Relaxed surfaces of TaPd10Cu4 (C2/m)

Miller indices refer to the conventional cell with roughly a = 4.8 Å, b = 8.2 Å, c = 11.1 Å, beta = 98.2°. A slab's termination, or an adsorbate's site, needn't be the most stable one. Unless it was free, the lattice is the bulk crystal's, which may come from another functional.

A (001) slab (4 Cu, 10 Pd and 1 Ta atoms), relaxed in r2SCAN:
15
Lattice="4.7154 0 0 2.3107 4.1104 0 0 0 23.6324" pbc="T T F"
Pd 4.65 0.111 7.479
Pd 2.279 1.454 7.478
Pd 4.641 2.836 7.478
Cu 3.095 0.087 9.615
Cu 5.434 1.455 9.615
Pd 3.087 2.783 9.678
Pd 1.488 0.218 11.816
Ta 3.797 1.569 11.816
Pd 6.107 2.92 11.816
Pd 4.508 0.355 13.954
Cu 2.161 1.683 14.017
Cu 4.5 3.052 14.017
Pd 2.953 0.302 16.155
Pd 5.316 1.684 16.155
Pd 2.944 3.027 16.153

A (001) slab with O added as an adsorbate (12 Cu, 1 O, 30 Pd and 3 Ta atoms), relaxed in r2SCAN with the first 27 atoms held:
46
Lattice="7.0261 4.1104 0 -0.094 8.2208 0 0 0 23.6324" pbc="T T F"
Pd 2.279 1.454 6.228
Pd 4.641 2.836 6.228
Pd 2.246 4.221 6.229
Pd 6.961 4.221 6.229
Pd 4.59 5.565 6.228
Pd 2.237 6.947 6.228
Pd 6.952 6.947 6.228
Pd 4.556 8.332 6.229
Pd 6.9 9.675 6.228
Cu 0.719 1.455 8.365
Pd 3.087 2.783 8.428
Cu 0.69 4.197 8.365
Cu 5.406 4.197 8.365
Cu 3.029 5.566 8.365
Pd 0.682 6.894 8.428
Pd 5.398 6.894 8.428
Cu 3.001 8.307 8.365
Cu 5.34 9.676 8.365
Pd 1.391 2.92 10.566
Pd 3.799 4.329 10.566
Ta 1.393 5.68 10.566
Ta 6.108 5.68 10.566
Pd 3.702 7.031 10.566
Pd 1.394 8.439 10.566
Pd 6.109 8.439 10.566
Ta 3.703 9.79 10.566
Pd 6.013 11.141 10.566
Pd 2.11 4.462 12.698
Pd 6.814 4.463 12.721
Pd 4.418 8.559 12.713
Cu 2.168 1.687 12.762
Cu 4.503 3.05 12.772
Cu 4.48 5.798 12.778
Cu 2.103 7.167 12.778
Cu 6.82 7.163 12.763
Cu 6.802 9.912 12.772
Pd 0.625 1.718 14.911
Pd 2.937 3.049 14.906
Pd 0.58 4.408 14.908
Pd 2.926 5.81 14.89
Pd 5.274 7.155 14.894
Pd 2.873 8.542 14.894
Pd 5.221 9.883 14.913
Pd 5.252 4.48 15.019
Pd 0.611 7.161 15.009
O 5.986 11.262 16.132

A (001) slab with O added as an adsorbate (12 Cu, 1 O, 30 Pd and 3 Ta atoms), relaxed in r2SCAN with the first 27 atoms held:
46
Lattice="7.0261 4.1104 0 -0.094 8.2208 0 0 0 23.6324" pbc="T T F"
Pd 2.279 1.454 6.228
Pd 4.641 2.836 6.228
Pd 2.246 4.221 6.229
Pd 6.961 4.221 6.229
Pd 4.59 5.565 6.228
Pd 2.237 6.947 6.228
Pd 6.952 6.947 6.228
Pd 4.556 8.332 6.229
Pd 6.9 9.675 6.228
Cu 0.719 1.455 8.365
Pd 3.087 2.783 8.428
Cu 0.69 4.197 8.365
Cu 5.406 4.197 8.365
Cu 3.029 5.566 8.365
Pd 0.682 6.894 8.428
Pd 5.398 6.894 8.428
Cu 3.001 8.307 8.365
Cu 5.34 9.676 8.365
Pd 1.391 2.92 10.566
Pd 3.799 4.329 10.566
Ta 1.393 5.68 10.566
Ta 6.108 5.68 10.566
Pd 3.702 7.031 10.566
Pd 1.394 8.439 10.566
Pd 6.109 8.439 10.566
Ta 3.703 9.79 10.566
Pd 6.013 11.141 10.566
Pd 2.109 4.438 12.716
Pd 6.829 4.49 12.712
Pd 4.421 8.565 12.716
Cu 2.177 1.687 12.769
Cu 4.506 3.06 12.773
Cu 4.476 5.793 12.751
Cu 2.099 7.168 12.768
Cu 6.821 7.155 12.767
Cu 6.795 9.907 12.751
Pd 0.557 4.446 14.906
Pd 5.291 4.434 14.894
Pd 2.935 5.809 14.884
Pd 0.555 7.134 14.894
Pd 5.285 7.14 14.885
Pd 5.266 9.92 14.892
Pd 0.587 1.697 14.965
Pd 3.019 3.111 15.035
Pd 2.931 8.479 15.001
O 2.209 1.671 16.13

A (001) slab with OH added as an adsorbate (12 Cu, 1 H, 1 O, 30 Pd and 3 Ta atoms), relaxed in r2SCAN with the first 27 atoms held:
47
Lattice="7.0261 4.1104 0 -0.094 8.2208 0 0 0 23.6324" pbc="T T F"
Pd 2.279 1.454 6.228
Pd 4.641 2.836 6.228
Pd 2.246 4.221 6.229
Pd 6.961 4.221 6.229
Pd 4.59 5.565 6.228
Pd 2.237 6.947 6.228
Pd 6.952 6.947 6.228
Pd 4.556 8.332 6.229
Pd 6.9 9.675 6.228
Cu 0.719 1.455 8.365
Pd 3.087 2.783 8.428
Cu 0.69 4.197 8.365
Cu 5.406 4.197 8.365
Cu 3.029 5.566 8.365
Pd 0.682 6.894 8.428
Pd 5.398 6.894 8.428
Cu 3.001 8.307 8.365
Cu 5.34 9.676 8.365
Pd 1.391 2.92 10.566
Pd 3.799 4.329 10.566
Ta 1.393 5.68 10.566
Ta 6.108 5.68 10.566
Pd 3.702 7.031 10.566
Pd 1.394 8.439 10.566
Pd 6.109 8.439 10.566
Ta 3.703 9.79 10.566
Pd 6.013 11.141 10.566
Pd 2.099 4.466 12.709
Pd 6.797 4.457 12.723
Pd 4.412 8.563 12.693
Cu 2.159 1.694 12.781
Cu 4.471 3.039 12.771
Cu 4.48 5.788 12.759
Cu 2.092 7.144 12.766
Cu 6.805 7.16 12.759
Cu 6.782 9.897 12.762
Pd 0.588 1.68 14.889
Pd 0.528 4.408 14.907
Pd 5.279 4.399 14.909
Pd 2.884 5.822 14.903
Pd 0.537 7.128 14.898
Pd 5.25 7.142 14.894
Pd 2.846 8.512 14.892
Pd 5.221 9.878 14.891
Pd 2.913 2.993 14.96
O 3.883 4.149 16.492
H 4.254 3.557 17.158

A (001) slab with OH added as an adsorbate (12 Cu, 1 H, 1 O, 30 Pd and 3 Ta atoms), relaxed in r2SCAN with the first 27 atoms held:
47
Lattice="7.0261 4.1104 0 -0.094 8.2208 0 0 0 23.6324" pbc="T T F"
Pd 2.279 1.454 6.228
Pd 4.641 2.836 6.228
Pd 2.246 4.221 6.229
Pd 6.961 4.221 6.229
Pd 4.59 5.565 6.228
Pd 2.237 6.947 6.228
Pd 6.952 6.947 6.228
Pd 4.556 8.332 6.229
Pd 6.9 9.675 6.228
Cu 0.719 1.455 8.365
Pd 3.087 2.783 8.428
Cu 0.69 4.197 8.365
Cu 5.406 4.197 8.365
Cu 3.029 5.566 8.365
Pd 0.682 6.894 8.428
Pd 5.398 6.894 8.428
Cu 3.001 8.307 8.365
Cu 5.34 9.676 8.365
Pd 1.391 2.92 10.566
Pd 3.799 4.329 10.566
Ta 1.393 5.68 10.566
Ta 6.108 5.68 10.566
Pd 3.702 7.031 10.566
Pd 1.394 8.439 10.566
Pd 6.109 8.439 10.566
Ta 3.703 9.79 10.566
Pd 6.013 11.141 10.566
Pd 2.11 4.464 12.708
Pd 6.833 4.483 12.727
Pd 4.425 8.57 12.695
Cu 2.183 1.703 12.771
Cu 4.49 3.059 12.783
Cu 4.474 5.795 12.762
Cu 6.809 7.138 12.76
Cu 2.101 7.158 12.763
Cu 6.792 9.912 12.752
Pd 0.608 1.657 14.928
Pd 0.527 4.437 14.87
Pd 5.272 4.412 14.895
Pd 2.919 5.798 14.912
Pd 0.545 7.12 14.897
Pd 5.253 7.132 14.899
Pd 2.885 8.498 14.889
Pd 5.237 9.901 14.894
Pd 2.983 3.031 14.973
O 1.716 2.403 16.566
H 1.27 3.144 16.996
